Relaxed surfaces of Ti4C3Ag9 (R-3m)

Miller indices refer to the conventional cell with roughly a = 3.0 Å, c = 90.5 Å. A slab's termination, or an adsorbate's site, needn't be the most stable one. Unless it was free, the lattice is the bulk crystal's, which may come from another functional.

A (0001) slab (9 Ag, 3 C and 4 Ti atoms), relaxed in r2SCAN with the first 11 atoms held:
16
Lattice="3.0291 0 0 -1.5145 2.6233 0 0 0 42.5735" pbc="T T F"
Ti 0 0 12.097
C 0 1.749 13.303
Ti 1.515 0.874 14.509
C 0 0 15.871
Ti 0 1.749 16.932
Ag 1.515 0.874 19.256
Ag 0 0 21.567
Ag 0 1.749 23.842
Ag 1.515 0.874 26.119
Ag 0 0 28.395
Ag 0 1.749 30.671
Ag 0 0 7.41
Ti 0 1.749 9.681
C 1.515 0.874 10.731
Ag 1.515 0.874 32.931
Ag 0 0 35.182

A (0001) slab (9 Ag, 3 C and 4 Ti atoms), relaxed in r2SCAN with the first 12 atoms held:
16
Lattice="3.0291 0 0 -1.5145 2.6233 0 0 0 42.6085" pbc="T T F"
Ag 1.515 0.874 11.903
Ag 0 0 14.179
Ag 0 1.749 16.456
Ag 1.515 0.874 18.731
Ag 0 0 21.042
Ti 0 1.749 23.366
C 1.515 0.874 24.427
Ti 0 0 25.789
C 0 1.749 26.995
Ti 1.515 0.874 28.201
C 0 0 29.563
Ti 0 1.749 30.624
Ag 0 0 7.392
Ag 0 1.749 9.641
Ag 1.515 0.874 32.931
Ag 0 0 35.213
